Relaxed point defects in Ti5Al2C3 (R-3m)

Each is one defect in a periodic cell, named by the atoms that it adds and removes. Nearby atoms may have rearranged, and its site needn't be the most stable one. Unless it was free, the lattice is the bulk crystal's, which may come from another functional.

Rh in place of one Al atom (Al17C27RhTi45), relaxed in PBEsol:
90
Lattice="-3.0453 3.5164 16.0715 -7.6133 -4.3955 16.0715 -1.5227 -0.8791 32.1429" pbc="T T T"
Ti -3.047 -1.759 6.91
Ti -1.498 0.866 6.887
C -1.52 -0.877 8.041
Al -3.041 -1.756 11.439
Al -1.527 0.881 11.441
Ti -4.568 -2.638 13.724
Ti -3.047 -0.001 13.725
C -6.091 -3.516 14.792
C -4.568 -0.881 14.795
C -1.525 -0.881 14.795
C -3.047 1.756 14.793
Ti -6.089 -1.761 16.075
Ti -3.047 -1.759 16.088
Ti -4.566 0.877 16.075
Ti -1.527 0.876 16.075
C -4.572 -2.64 17.368
C -3.047 0.002 17.368
Ti -6.112 -3.529 18.432
Ti -4.576 -0.876 18.439
Ti -1.517 -0.876 18.439
Ti -3.046 1.78 18.433
Rh -7.611 -4.394 20.679
Al -6.167 -1.824 20.703
Al -3.042 -1.756 20.703
Al -4.551 0.981 20.704
Ti -4.576 -0.872 22.949
Ti -1.511 -0.872 22.949
Ti -6.112 -3.529 22.959
Ti -7.612 -0.874 22.98
Ti -3.044 1.785 22.959
C -7.612 -2.638 24.112
C -4.57 -2.639 24.086
C -6.087 0 24.108
C -3.044 0.005 24.086
Ti -6.084 -1.759 25.24
Ti -3.044 -1.757 25.22
Ti -4.562 0.877 25.241
Ti -7.612 -4.395 25.256
Al -6.088 -3.515 27.513
Al -7.612 -0.88 27.51
Al -4.562 -0.881 27.508
Al -1.528 -0.882 27.507
Al -3.045 1.754 27.513
Ti -7.616 -4.397 29.795
Ti -9.138 -1.759 29.793
Ti -6.092 -1.758 29.795
Ti -3.046 -1.759 29.795
Ti -4.57 0.879 29.796
C -7.616 -2.637 30.863
C -4.568 -2.637 30.863
C -6.092 0.001 30.867
C -3.048 0 30.865
Ti -6.092 -3.517 32.14
Ti -7.615 -0.876 32.147
Ti -4.569 -0.876 32.147
Ti -1.524 -0.88 32.14
Ti -3.05 1.756 32.147
C -7.616 -4.397 33.425
C -9.137 -1.759 33.42
C -6.092 -1.757 33.425
C -3.046 -1.759 33.42
C -4.567 0.877 33.44
Ti -7.612 -2.64 34.484
Ti -4.571 -2.639 34.483
Ti -6.092 -0.008 34.51
Ti -3.027 -0.012 34.505
Al -6.089 -3.516 36.776
Al -9.152 -3.419 36.775
Al -7.709 -0.912 36.774
Al -4.471 -0.916 36.775
Ti -6.089 -0.011 39.021
Ti -7.609 -2.639 39.052
C -7.613 -4.396 40.179
C -9.136 -1.757 40.183
C -6.089 -1.755 40.18
C -4.563 0.878 40.158
Ti -9.137 -3.519 41.313
Ti -6.088 -3.515 41.32
Ti -7.61 -0.873 41.312
Ti -4.567 -0.873 41.313
Al -7.614 -2.635 43.581
Al -6.09 0.007 43.579
Ti -9.138 -3.517 45.865
Ti -7.613 -0.88 45.867
C -9.137 -1.761 46.935
C -9.137 -3.517 49.491
C -7.613 -0.881 49.497
Ti -9.138 -1.756 50.555
Al -10.583 -2.7 52.846
Ti -10.661 -2.637 57.384
